Relaxed structures from a DFT study of interstitial B at the Σ3 (111)[1-10] symmetric tilt grain boundary in fluorite NiSi2

They can include metastable forms and reference structures, such as a clean host or a free molecule. Learned potentials proposed many of the starting structures, and made any amorphous part.

A periodic cell (1 B, 70 Ni and 140 Si atoms), relaxed in r2SCAN with the first 14 atoms held:
211
Lattice="9.5214 -3.2983 0 7.6171 6.5966 0 0 0 32.7343" pbc="T T T"
Si 1.904 0 1.201
Si 5.713 0 1.201
Si 9.521 0 1.201
Si 3.809 3.298 1.201
Si 7.617 3.298 1.201
Si 11.426 3.298 1.201
Si 15.234 3.298 1.201
Si 1.904 0 31.534
Si 5.713 0 31.534
Si 9.521 0 31.534
Si 3.809 3.298 31.534
Si 7.617 3.298 31.534
Si 11.426 3.298 31.534
Si 15.234 3.298 31.534
Ni 3.808 -1.099 2.076
Ni 7.615 -1.097 2.076
Ni 11.425 -1.097 2.079
Ni 5.712 2.202 2.07
Ni 9.52 2.2 2.07
Ni 13.331 2.201 2.076
Ni 7.618 5.499 2.07
Si 9.519 -2.198 2.646
Si 3.81 1.101 2.645
Si 7.616 1.103 2.647
Si 11.425 1.104 2.645
Si 5.714 4.4 2.647
Si 9.521 4.399 2.647
Si 13.329 4.4 2.654
Si 3.805 -1.108 4.303
Si 7.609 -1.102 4.304
Si 11.422 -1.103 4.306
Si 5.706 2.198 4.297
Si 9.516 2.191 4.298
Si 13.33 2.197 4.303
Si 7.618 5.494 4.297
Ni 9.514 -2.203 5.094
Ni 3.808 1.092 5.093
Ni 7.605 1.102 5.095
Ni 11.424 1.1 5.094
Ni 5.719 4.398 5.094
Ni 9.517 4.384 5.094
Ni 13.326 4.394 5.11
Si 1.899 -0.012 5.802
Si 5.71 -0.004 5.826
Si 9.511 0 5.803
Si 3.812 3.297 5.802
Si 7.614 3.294 5.831
Si 11.421 3.295 5.826
Si 15.23 3.293 5.826
Si 9.508 -2.209 7.395
Si 3.81 1.086 7.394
Si 7.601 1.099 7.399
Si 11.422 1.1 7.395
Si 5.719 4.395 7.398
Si 9.515 4.378 7.398
Si 13.324 4.39 7.412
Ni 1.898 -0.022 8.132
Ni 9.505 0.001 8.132
Ni 3.818 3.296 8.132
Ni 5.709 -0.009 8.181
Ni 7.613 3.291 8.196
Ni 11.421 3.291 8.182
Ni 15.228 3.29 8.182
Si 3.802 -1.104 8.94
Si 7.618 -1.105 8.94
Si 11.422 -1.107 8.852
Si 5.705 2.191 8.944
Si 9.52 2.187 8.946
Si 13.326 2.187 8.94
Si 7.616 5.494 8.946
Si 1.9 -0.032 10.464
Si 5.717 -0.011 10.529
Si 9.497 -0.001 10.464
Si 3.821 3.299 10.464
Si 7.612 3.287 10.542
Si 11.415 3.296 10.53
Si 15.223 3.279 10.53
Ni 11.419 -1.11 11.098
Ni 3.8 -1.083 11.258
Ni 7.635 -1.122 11.258
Ni 5.687 2.189 11.264
Ni 9.524 2.169 11.265
Ni 13.301 2.172 11.258
Ni 7.622 5.502 11.266
Si 7.601 1.083 12.048
Si 5.707 4.397 12.049
Si 9.525 4.381 12.049
Si 13.324 4.386 12.042
Si 9.583 -2.173 12.057
Si 11.418 1.012 12.055
Si 3.738 1.129 12.055
B 11.419 -1.114 13.077
Si 3.801 -1.102 13.686
Si 7.623 -1.118 13.686
Si 9.512 2.149 13.689
Si 5.677 2.205 13.689
Si 13.315 2.176 13.686
Si 7.643 5.498 13.691
Ni 9.572 -2.181 14.295
Ni 11.419 1.021 14.293
Ni 3.747 1.119 14.293
Ni 7.564 1.093 14.281
Ni 9.534 4.34 14.283
Ni 5.736 4.421 14.283
Ni 13.325 4.383 14.277
Si 11.419 -1.114 15.07
Si 5.674 -0.007 15.152
Si 7.612 3.286 15.171
Si 11.433 3.254 15.153
Si 15.251 3.313 15.154
Si 1.905 -0.2 15.309
Si 9.352 0.078 15.306
Si 3.961 3.384 15.308
Si 5.694 0 17.576
Si 7.614 3.287 17.594
Si 11.422 3.267 17.576
Si 15.249 3.294 17.577
Si 1.902 -0.04 17.665
Si 9.494 0.003 17.663
Si 3.831 3.302 17.664
Ni 13.327 4.384 18.443
Ni 9.52 -2.209 18.479
Ni 3.803 1.087 18.48
Ni 7.587 1.092 18.491
Ni 11.424 1.083 18.479
Ni 5.728 4.406 18.493
Ni 9.527 4.358 18.491
Si 3.814 -1.123 19.055
Si 7.601 -1.115 19.053
Si 11.423 -1.113 19.076
Si 5.704 2.198 19.072
Si 9.51 2.174 19.072
Si 13.331 2.198 19.056
Si 7.628 5.482 19.072
Si 9.52 -2.207 20.71
Si 3.807 1.091 20.71
Si 7.607 1.093 20.717
Si 11.425 1.09 20.709
Si 5.717 4.396 20.719
Si 9.523 4.381 20.718
Si 13.329 4.389 20.685
Ni 3.811 -1.109 21.498
Ni 7.613 -1.111 21.497
Ni 11.424 -1.108 21.51
Ni 5.705 2.196 21.511
Ni 9.518 2.182 21.51
Ni 13.328 2.194 21.498
Ni 7.624 5.491 21.51
Si 1.909 -0.008 22.23
Si 5.712 -0.008 22.226
Si 9.518 -0.014 22.23
Si 3.804 3.295 22.23
Si 7.616 3.29 22.232
Si 11.424 3.289 22.227
Si 15.234 3.29 22.226
Si 3.809 -1.106 23.805
Si 7.614 -1.107 23.805
Si 11.424 -1.106 23.812
Si 5.709 2.195 23.813
Si 9.52 2.19 23.812
Si 13.328 2.194 23.805
Si 7.618 5.492 23.812
Ni 1.906 -0.006 24.575
Ni 5.711 -0.006 24.571
Ni 9.516 -0.009 24.574
Ni 13.326 -0.003 24.575
Ni 7.615 3.292 24.574
Ni 11.422 3.293 24.571
Ni 15.231 3.292 24.57
Si 9.518 -2.207 25.337
Si 3.807 1.095 25.337
Si 7.613 1.093 25.337
Si 11.42 1.094 25.336
Si 5.709 4.392 25.337
Si 9.518 4.392 25.338
Si 13.326 4.392 25.335
Si 1.901 -0.005 26.92
Si 5.708 -0.005 26.918
Si 9.516 -0.006 26.92
Si 3.804 3.295 26.92
Si 7.613 3.294 26.92
Si 11.421 3.294 26.918
Si 15.23 3.294 26.918
Ni 9.518 -2.204 27.64
Ni 3.805 1.096 27.639
Ni 7.612 1.095 27.64
Ni 11.42 1.095 27.639
Ni 5.709 4.394 27.64
Ni 9.518 4.393 27.64
Ni 13.326 4.393 27.638
Si 3.805 -1.103 28.435
Si 7.613 -1.104 28.435
Si 11.422 -1.104 28.434
Si 5.709 2.195 28.435
Si 9.517 2.194 28.435
Si 13.325 2.194 28.434
Si 7.614 5.492 28.436
Si 9.521 -2.197 30.089
Si 3.808 1.101 30.088
Si 7.617 1.101 30.088
Si 11.425 1.101 30.088
Si 5.712 4.399 30.089
Si 9.521 4.399 30.088
Si 13.329 4.399 30.088
Ni 3.808 -1.098 30.662
Ni 7.616 -1.098 30.662
Ni 11.425 -1.098 30.661
Ni 5.712 2.2 30.662
Ni 9.521 2.2 30.662
Ni 13.329 2.2 30.661
Ni 7.617 5.498 30.662

A periodic cell (1 B, 70 Ni and 140 Si atoms), relaxed in r2SCAN with the first 14 atoms held:
211
Lattice="9.5214 -3.2983 0 7.6171 6.5966 0 0 0 32.7343" pbc="T T T"
Si 1.904 0 1.201
Si 5.713 0 1.201
Si 9.521 0 1.201
Si 3.809 3.298 1.201
Si 7.617 3.298 1.201
Si 11.426 3.298 1.201
Si 15.234 3.298 1.201
Si 1.904 0 31.534
Si 5.713 0 31.534
Si 9.521 0 31.534
Si 3.809 3.298 31.534
Si 7.617 3.298 31.534
Si 11.426 3.298 31.534
Si 15.234 3.298 31.534
Ni 3.809 -1.099 2.075
Ni 7.615 -1.098 2.076
Ni 11.425 -1.098 2.078
Ni 5.712 2.202 2.067
Ni 9.521 2.199 2.068
Ni 13.331 2.201 2.075
Ni 7.618 5.499 2.067
Si 9.52 -2.198 2.646
Si 3.81 1.1 2.644
Si 7.616 1.103 2.644
Si 11.426 1.103 2.645
Si 5.715 4.4 2.644
Si 9.521 4.398 2.644
Si 13.33 4.399 2.654
Si 3.806 -1.111 4.301
Si 7.609 -1.103 4.302
Si 11.423 -1.105 4.304
Si 5.705 2.198 4.294
Si 9.517 2.186 4.295
Si 13.332 2.196 4.302
Si 7.621 5.494 4.294
Ni 9.515 -2.203 5.094
Ni 3.807 1.09 5.093
Ni 7.603 1.102 5.09
Ni 11.427 1.097 5.093
Ni 5.724 4.398 5.089
Ni 9.518 4.378 5.089
Ni 13.327 4.392 5.111
Si 1.899 -0.018 5.797
Si 5.711 -0.006 5.825
Si 9.51 0.002 5.798
Si 3.818 3.296 5.797
Si 7.615 3.292 5.83
Si 11.422 3.293 5.826
Si 15.231 3.291 5.825
Si 9.507 -2.211 7.392
Si 3.812 1.08 7.391
Si 7.598 1.1 7.394
Si 11.426 1.099 7.392
Si 5.726 4.396 7.393
Si 9.516 4.368 7.393
Si 13.326 4.387 7.412
Ni 1.895 -0.037 8.127
Ni 9.499 0.008 8.127
Ni 3.831 3.295 8.126
Ni 5.709 -0.011 8.183
Ni 7.615 3.288 8.197
Ni 11.423 3.287 8.184
Ni 15.231 3.288 8.183
Si 11.424 -1.11 8.796
Si 3.802 -1.108 8.938
Si 7.619 -1.107 8.938
Si 13.329 2.183 8.938
Si 5.714 2.187 8.952
Si 9.519 2.19 8.954
Si 7.613 5.485 8.953
Si 1.894 -0.052 10.462
Si 5.728 -0.022 10.525
Si 9.488 0.011 10.462
Si 3.842 3.297 10.461
Si 11.42 3.304 10.526
Si 15.214 3.271 10.525
Si 7.614 3.284 10.551
Ni 11.421 -1.114 11.013
Ni 3.803 -1.098 11.261
Ni 7.627 -1.121 11.26
Ni 5.71 2.176 11.281
Ni 9.523 2.189 11.283
Ni 13.313 2.174 11.26
Ni 7.605 5.485 11.282
Si 9.51 -2.22 12.021
Si 3.814 1.082 12.02
Si 11.419 1.093 12.021
Si 13.326 4.382 12.049
Si 7.621 1.076 12.082
Si 5.698 4.38 12.083
Si 9.52 4.394 12.083
Si 11.421 -1.117 13.162
Si 3.795 -1.09 13.72
Si 7.642 -1.123 13.719
Si 5.685 2.192 13.74
Si 9.519 2.155 13.741
Si 13.307 2.157 13.72
Si 7.633 5.494 13.742
Ni 9.631 -2.158 14.307
Ni 11.415 0.955 14.306
Ni 7.599 1.072 14.32
Ni 3.699 1.151 14.306
Ni 5.708 4.396 14.322
Ni 9.533 4.374 14.322
Ni 13.327 4.379 14.28
B 11.422 -1.118 15.108
Si 5.678 -0.01 15.165
Si 7.614 3.282 15.195
Si 11.432 3.252 15.166
Si 15.253 3.307 15.167
Si 1.908 -0.03 15.324
Si 9.503 -0.013 15.322
Si 3.814 3.294 15.323
Si 5.698 -0.003 17.585
Si 7.617 3.284 17.605
Si 11.424 3.265 17.585
Si 15.252 3.29 17.586
Si 1.906 -0.034 17.677
Si 9.504 -0.006 17.675
Si 3.826 3.294 17.676
Ni 13.33 4.381 18.446
Ni 9.519 -2.216 18.495
Ni 3.811 1.081 18.495
Ni 7.595 1.087 18.494
Ni 11.427 1.086 18.494
Ni 5.727 4.399 18.495
Ni 9.529 4.361 18.494
Si 3.818 -1.126 19.062
Si 7.604 -1.119 19.061
Si 11.426 -1.115 19.072
Si 5.711 2.193 19.078
Si 9.513 2.175 19.078
Si 13.334 2.196 19.062
Si 7.627 5.477 19.079
Si 9.521 -2.211 20.721
Si 3.813 1.087 20.721
Si 7.612 1.09 20.721
Si 11.428 1.091 20.72
Si 5.72 4.392 20.722
Si 9.526 4.38 20.721
Si 13.332 4.386 20.69
Ni 3.815 -1.114 21.504
Ni 7.614 -1.113 21.504
Ni 11.428 -1.11 21.507
Ni 5.711 2.194 21.517
Ni 9.521 2.182 21.516
Ni 13.333 2.193 21.504
Ni 7.626 5.486 21.517
Si 1.912 -0.011 22.233
Si 5.714 -0.01 22.232
Si 9.521 -0.015 22.232
Si 3.808 3.293 22.233
Si 7.62 3.288 22.238
Si 11.428 3.286 22.232
Si 15.238 3.288 22.232
Si 3.812 -1.109 23.811
Si 7.616 -1.109 23.811
Si 11.427 -1.108 23.813
Si 5.713 2.193 23.818
Si 9.522 2.189 23.818
Si 13.331 2.193 23.811
Si 7.621 5.489 23.818
Ni 1.908 -0.008 24.576
Ni 5.713 -0.008 24.576
Ni 9.52 -0.011 24.576
Ni 3.807 3.293 24.576
Ni 7.617 3.29 24.58
Ni 11.426 3.29 24.576
Ni 15.235 3.29 24.576
Si 9.521 -2.208 25.34
Si 3.809 1.093 25.34
Si 7.616 1.091 25.341
Si 11.423 1.092 25.34
Si 5.711 4.391 25.34
Si 9.521 4.39 25.341
Si 13.329 4.39 25.34
Si 1.903 -0.006 26.922
Si 5.71 -0.006 26.922
Si 9.518 -0.007 26.922
Si 3.805 3.293 26.922
Si 7.615 3.292 26.925
Si 11.423 3.292 26.922
Si 15.232 3.292 26.922
Ni 9.52 -2.205 27.642
Ni 3.807 1.095 27.642
Ni 7.615 1.093 27.643
Ni 11.422 1.094 27.642
Ni 5.71 4.392 27.642
Ni 9.52 4.392 27.642
Ni 13.328 4.392 27.642
Si 3.806 -1.104 28.437
Si 7.615 -1.106 28.437
Si 11.423 -1.105 28.437
Si 5.711 2.194 28.437
Si 9.518 2.194 28.437
Si 13.327 2.193 28.437
Si 7.615 5.491 28.437
Si 9.521 -2.198 30.09
Si 3.809 1.101 30.09
Si 7.617 1.101 30.09
Si 11.426 1.101 30.09
Si 5.713 4.399 30.091
Si 9.522 4.399 30.09
Si 13.33 4.399 30.09
Ni 3.809 -1.098 30.664
Ni 7.617 -1.099 30.664
Ni 11.426 -1.098 30.663
Ni 5.713 2.2 30.663
Ni 9.521 2.2 30.663
Ni 13.33 2.2 30.663
Ni 7.617 5.498 30.663

A periodic cell (70 Ni and 140 Si atoms), relaxed in r2SCAN with the first 14 atoms held:
210
Lattice="9.5214 -3.2983 0 7.6171 6.5966 0 0 0 32.7343" pbc="T T T"
Si 1.904 0 1.201
Si 5.713 0 1.201
Si 9.521 0 1.201
Si 3.809 3.298 1.201
Si 7.617 3.298 1.201
Si 11.426 3.298 1.201
Si 15.234 3.298 1.201
Si 1.904 0 31.534
Si 5.713 0 31.534
Si 9.521 0 31.534
Si 3.809 3.298 31.534
Si 7.617 3.298 31.534
Si 11.426 3.298 31.534
Si 15.234 3.298 31.534
Ni 3.809 -1.098 2.081
Ni 7.617 -1.098 2.081
Ni 11.426 -1.098 2.081
Ni 5.713 2.2 2.081
Ni 9.522 2.2 2.081
Ni 13.33 2.2 2.081
Ni 7.617 5.499 2.081
Si 9.522 -2.197 2.658
Si 3.809 1.102 2.658
Si 7.618 1.102 2.658
Si 11.426 1.102 2.658
Si 5.713 4.4 2.658
Si 9.522 4.4 2.658
Si 13.33 4.4 2.658
Si 3.806 -1.104 4.311
Si 7.615 -1.104 4.311
Si 11.423 -1.104 4.311
Si 5.711 2.194 4.311
Si 9.519 2.194 4.311
Si 13.328 2.194 4.311
Si 7.615 5.492 4.311
Ni 9.52 -2.204 5.112
Ni 3.807 1.095 5.112
Ni 7.615 1.095 5.113
Ni 11.424 1.095 5.112
Ni 5.711 4.393 5.113
Ni 9.52 4.393 5.112
Ni 13.328 4.393 5.112
Si 1.902 -0.005 5.834
Si 5.711 -0.005 5.834
Si 9.519 -0.005 5.834
Si 3.806 3.293 5.834
Si 7.615 3.293 5.834
Si 11.424 3.293 5.834
Si 15.232 3.293 5.834
Si 9.517 -2.208 7.417
Si 3.805 1.091 7.417
Si 7.613 1.091 7.418
Si 11.422 1.091 7.417
Si 5.709 4.389 7.418
Si 9.517 4.389 7.417
Si 13.326 4.389 7.417
Ni 1.901 -0.009 8.184
Ni 5.71 -0.009 8.184
Ni 9.518 -0.009 8.184
Ni 3.806 3.289 8.184
Ni 7.614 3.289 8.184
Ni 11.423 3.289 8.184
Ni 15.231 3.289 8.184
Si 3.807 -1.108 8.951
Si 7.615 -1.108 8.951
Si 11.424 -1.108 8.951
Si 5.711 2.19 8.951
Si 9.519 2.19 8.951
Si 13.328 2.19 8.951
Si 7.615 5.488 8.951
Si 1.9 -0.013 10.535
Si 5.709 -0.013 10.534
Si 9.517 -0.013 10.535
Si 3.805 3.285 10.534
Si 7.613 3.286 10.534
Si 11.422 3.285 10.534
Si 15.23 3.286 10.535
Ni 3.804 -1.112 11.256
Ni 7.613 -1.113 11.256
Ni 11.421 -1.112 11.256
Ni 5.708 2.186 11.256
Ni 9.517 2.186 11.256
Ni 13.326 2.186 11.256
Ni 7.613 5.484 11.256
Si 9.518 -2.212 12.059
Si 3.805 1.087 12.058
Si 7.613 1.086 12.058
Si 11.422 1.087 12.058
Si 5.709 4.385 12.058
Si 9.518 4.385 12.058
Si 13.326 4.385 12.058
Si 3.802 -1.119 13.711
Si 7.611 -1.119 13.711
Si 11.419 -1.119 13.711
Si 5.706 2.179 13.711
Si 9.515 2.179 13.711
Si 13.323 2.179 13.711
Si 7.611 5.478 13.711
Ni 9.515 -2.218 14.289
Ni 3.802 1.08 14.288
Ni 7.611 1.08 14.288
Ni 11.419 1.08 14.288
Ni 5.707 4.379 14.288
Ni 9.515 4.379 14.288
Ni 13.324 4.378 14.288
Si 1.898 -0.018 15.168
Si 5.707 -0.018 15.168
Si 9.515 -0.018 15.168
Si 3.802 3.281 15.168
Si 7.611 3.281 15.168
Si 11.42 3.281 15.168
Si 15.228 3.281 15.168
Si 1.9 -0.017 17.569
Si 5.709 -0.018 17.569
Si 9.517 -0.018 17.569
Si 3.804 3.281 17.569
Si 7.613 3.281 17.569
Si 11.421 3.281 17.569
Si 15.23 3.281 17.569
Ni 9.517 -2.218 18.448
Ni 3.804 1.08 18.449
Ni 7.613 1.08 18.449
Ni 11.421 1.08 18.449
Ni 5.709 4.379 18.449
Ni 9.517 4.379 18.449
Ni 13.326 4.379 18.449
Si 3.805 -1.119 19.025
Si 7.613 -1.119 19.025
Si 11.421 -1.119 19.025
Si 5.709 2.179 19.025
Si 9.517 2.179 19.025
Si 13.326 2.179 19.025
Si 7.613 5.478 19.025
Si 9.521 -2.21 20.677
Si 3.808 1.088 20.678
Si 7.617 1.088 20.678
Si 11.425 1.088 20.678
Si 5.712 4.386 20.678
Si 9.521 4.386 20.678
Si 13.329 4.386 20.678
Ni 3.808 -1.111 21.48
Ni 7.617 -1.111 21.479
Ni 11.425 -1.111 21.479
Ni 5.712 2.187 21.479
Ni 9.521 2.187 21.48
Ni 13.329 2.187 21.48
Ni 7.617 5.486 21.479
Si 1.904 -0.011 22.201
Si 5.713 -0.011 22.201
Si 9.521 -0.011 22.201
Si 3.808 3.287 22.201
Si 7.617 3.287 22.201
Si 11.425 3.287 22.201
Si 15.234 3.287 22.201
Si 3.808 -1.108 23.785
Si 7.616 -1.108 23.785
Si 11.425 -1.108 23.785
Si 5.712 2.19 23.785
Si 9.52 2.19 23.785
Si 13.329 2.19 23.785
Si 7.616 5.488 23.785
Ni 1.902 -0.009 24.551
Ni 5.711 -0.009 24.551
Ni 9.519 -0.009 24.551
Ni 3.806 3.289 24.551
Ni 7.615 3.289 24.551
Ni 11.423 3.289 24.552
Ni 15.232 3.289 24.551
Si 9.518 -2.208 25.318
Si 3.805 1.091 25.318
Si 7.614 1.091 25.318
Si 11.422 1.091 25.318
Si 5.709 4.389 25.318
Si 9.518 4.389 25.318
Si 13.327 4.389 25.318
Si 1.9 -0.007 26.902
Si 5.709 -0.007 26.902
Si 9.517 -0.007 26.902
Si 3.804 3.291 26.902
Si 7.613 3.292 26.902
Si 11.421 3.292 26.902
Si 15.23 3.292 26.902
Ni 9.518 -2.205 27.623
Ni 3.805 1.093 27.623
Ni 7.613 1.093 27.623
Ni 11.422 1.093 27.623
Ni 5.709 4.391 27.623
Ni 9.518 4.391 27.623
Ni 13.326 4.391 27.623
Si 3.805 -1.106 28.425
Si 7.613 -1.106 28.425
Si 11.422 -1.106 28.425
Si 5.709 2.192 28.425
Si 9.517 2.192 28.425
Si 13.326 2.192 28.425
Si 7.613 5.491 28.425
Si 9.521 -2.197 30.078
Si 3.808 1.101 30.078
Si 7.617 1.101 30.078
Si 11.425 1.101 30.078
Si 5.713 4.399 30.078
Si 9.521 4.399 30.078
Si 13.33 4.399 30.078
Ni 3.808 -1.098 30.654
Ni 7.617 -1.098 30.654
Ni 11.425 -1.098 30.654
Ni 5.713 2.2 30.654
Ni 9.521 2.2 30.654
Ni 13.33 2.2 30.654
Ni 7.617 5.498 30.654

A slab (1 B, 70 Ni and 140 Si atoms), relaxed in r2SCAN with the first 14 atoms held:
211
Lattice="9.5214 -3.2983 0 7.6171 6.5966 0 0 0 43.03" pbc="T T F"
Si 1.901 0.006 20.323
Si 5.709 0.006 20.323
Si 9.518 0.006 20.323
Si 13.326 0.006 20.323
Si 7.613 3.304 20.323
Si 11.422 3.304 20.323
Si 15.231 3.304 20.323
Si 1.901 0.006 22.709
Si 5.709 0.006 22.709
Si 9.518 0.006 22.709
Si 13.326 0.006 22.709
Si 7.613 3.304 22.709
Si 11.422 3.304 22.709
Si 15.231 3.304 22.709
Si 1.923 0.02 6.486
Si 5.731 0.02 6.486
Si 9.54 0.02 6.486
Si 13.348 0.02 6.486
Si 7.636 3.318 6.486
Si 11.444 3.318 6.486
Si 15.253 3.318 6.486
Ni 9.539 -2.178 7.193
Ni 3.826 1.12 7.193
Ni 7.634 1.12 7.192
Ni 11.443 1.12 7.193
Ni 5.73 4.419 7.193
Ni 9.539 4.419 7.192
Ni 13.347 4.419 7.193
Si 3.826 -1.078 7.884
Si 7.635 -1.078 7.884
Si 11.443 -1.078 7.884
Si 5.73 2.22 7.884
Si 9.539 2.22 7.884
Si 13.347 2.22 7.884
Si 7.635 5.519 7.884
Si 9.536 -2.182 9.473
Si 3.823 1.116 9.473
Si 7.632 1.116 9.473
Si 11.44 1.116 9.473
Si 5.727 4.414 9.473
Si 9.536 4.414 9.473
Si 13.344 4.414 9.473
Ni 3.823 -1.083 10.255
Ni 7.631 -1.083 10.255
Ni 11.44 -1.083 10.255
Ni 5.727 2.215 10.255
Ni 9.536 2.215 10.255
Ni 13.344 2.215 10.255
Ni 7.631 5.514 10.255
Si 1.917 0.016 11.026
Si 5.726 0.016 11.026
Si 9.534 0.016 11.026
Si 13.343 0.016 11.026
Si 7.63 3.314 11.026
Si 11.439 3.314 11.026
Si 15.247 3.314 11.026
Si 3.816 -1.086 12.579
Si 7.624 -1.086 12.579
Si 11.433 -1.086 12.579
Si 5.72 2.212 12.579
Si 9.528 2.212 12.579
Si 13.337 2.212 12.579
Si 7.624 5.51 12.579
Ni 1.911 0.014 13.357
Ni 5.72 0.014 13.357
Ni 9.528 0.014 13.357
Ni 13.337 0.014 13.357
Ni 7.624 3.312 13.357
Ni 11.433 3.312 13.357
Ni 15.241 3.312 13.357
Si 9.527 -2.185 14.128
Si 3.815 1.113 14.129
Si 7.623 1.113 14.129
Si 11.432 1.113 14.128
Si 5.719 4.412 14.129
Si 9.528 4.412 14.129
Si 13.336 4.411 14.128
Si 1.904 0.01 15.703
Si 5.713 0.01 15.703
Si 9.521 0.01 15.703
Si 13.33 0.01 15.703
Si 7.617 3.308 15.703
Si 11.426 3.308 15.703
Si 15.234 3.308 15.702
Ni 9.52 -2.189 16.431
Ni 3.808 1.109 16.432
Ni 7.616 1.109 16.432
Ni 11.425 1.109 16.431
Ni 5.712 4.408 16.432
Ni 9.521 4.407 16.432
Ni 13.329 4.407 16.431
Si 3.808 -1.089 17.222
Si 7.617 -1.089 17.223
Si 11.425 -1.089 17.223
Si 5.712 2.209 17.223
Si 9.521 2.209 17.223
Si 13.329 2.209 17.223
Si 7.617 5.508 17.223
Si 9.518 -2.195 18.882
Si 3.805 1.103 18.883
Si 7.614 1.103 18.883
Si 11.422 1.103 18.882
Si 5.71 4.401 18.882
Si 9.518 4.401 18.882
Si 13.327 4.401 18.882
Ni 3.806 -1.096 19.448
Ni 7.614 -1.095 19.449
Ni 11.423 -1.095 19.449
Ni 5.71 2.203 19.448
Ni 9.518 2.203 19.448
Ni 13.327 2.203 19.448
Ni 7.614 5.501 19.449
Ni 3.807 -1.097 23.586
Ni 7.615 -1.099 23.584
Ni 11.42 -1.093 23.584
Ni 5.711 2.203 23.581
Ni 9.52 2.204 23.587
Ni 13.327 2.203 23.586
Ni 7.619 5.503 23.585
Si 3.804 1.104 24.144
Si 7.615 1.101 24.144
Si 5.713 4.402 24.145
Si 9.52 -2.195 24.159
Si 11.424 1.104 24.155
Si 9.52 4.401 24.155
Si 13.328 4.401 24.155
Si 3.806 -1.089 25.812
Si 7.617 -1.096 25.81
Si 11.418 -1.084 25.811
Si 5.713 2.211 25.807
Si 9.524 2.209 25.813
Si 13.33 2.213 25.812
Si 7.625 5.512 25.811
Ni 9.521 -2.188 26.619
Ni 3.801 1.115 26.588
Ni 7.617 1.101 26.589
Ni 11.428 1.113 26.613
Ni 5.721 4.413 26.589
Ni 9.523 4.405 26.613
Ni 13.326 4.409 26.613
Si 1.907 0.01 27.332
Si 5.706 0.017 27.32
Si 9.522 0.013 27.332
Si 13.34 0.015 27.321
Si 7.616 3.299 27.321
Si 11.427 3.309 27.346
Si 15.232 3.308 27.332
Si 9.526 -2.185 28.921
Si 3.803 1.125 28.893
Si 7.617 1.099 28.893
Si 11.44 1.118 28.916
Si 5.733 4.415 28.893
Si 9.524 4.402 28.915
Si 13.326 4.418 28.914
Ni 1.913 0.007 29.68
Ni 5.693 0.032 29.658
Ni 9.531 0.02 29.68
Ni 3.842 3.325 29.66
Ni 7.62 3.281 29.659
Ni 11.431 3.313 29.703
Ni 15.232 3.312 29.68
Si 7.6 -1.069 30.42
Si 11.457 -1.076 30.42
Si 7.619 5.481 30.421
Si 3.819 -1.087 30.48
Si 5.719 2.212 30.486
Si 9.526 2.216 30.479
Si 13.332 2.209 30.48
Si 1.928 -0.001 32.009
Si 5.692 0.032 32.007
Si 9.538 0.034 32.01
Si 3.85 3.33 32.008
Si 7.627 3.277 32.008
Si 11.436 3.313 32.049
Si 15.224 3.307 32.009
Ni 11.492 -1.061 32.71
Ni 7.58 -1.049 32.709
Ni 7.62 5.451 32.71
Ni 3.825 -1.087 32.808
Ni 5.724 2.212 32.83
Ni 9.531 2.22 32.808
Ni 13.335 2.209 32.808
Si 9.532 -2.186 33.282
Si 3.814 1.11 33.623
Si 7.633 1.11 33.623
Si 11.429 1.109 33.615
Si 5.722 4.416 33.624
Si 9.531 4.419 33.616
Si 13.347 4.408 33.615
Si 7.617 -1.074 35.103
Si 11.45 -1.075 35.103
Si 7.629 5.501 35.104
Si 3.845 -1.087 35.217
Si 5.725 2.216 35.228
Si 9.524 2.241 35.217
Si 13.325 2.198 35.216
Ni 9.533 -2.182 35.403
Ni 3.786 1.117 35.917
Ni 7.645 1.087 35.917
Ni 11.386 1.084 35.905
Ni 5.741 4.444 35.918
Ni 13.396 4.386 35.906
Ni 9.531 4.475 35.907
Si 5.72 -0.005 36.611
Si 13.327 0.029 36.608
Si 7.648 3.32 36.611
Si 11.438 3.313 36.615
Si 9.531 -0.246 36.761
Si 1.691 0.147 36.762
Si 15.473 3.442 36.761
B 9.533 -2.184 37.465
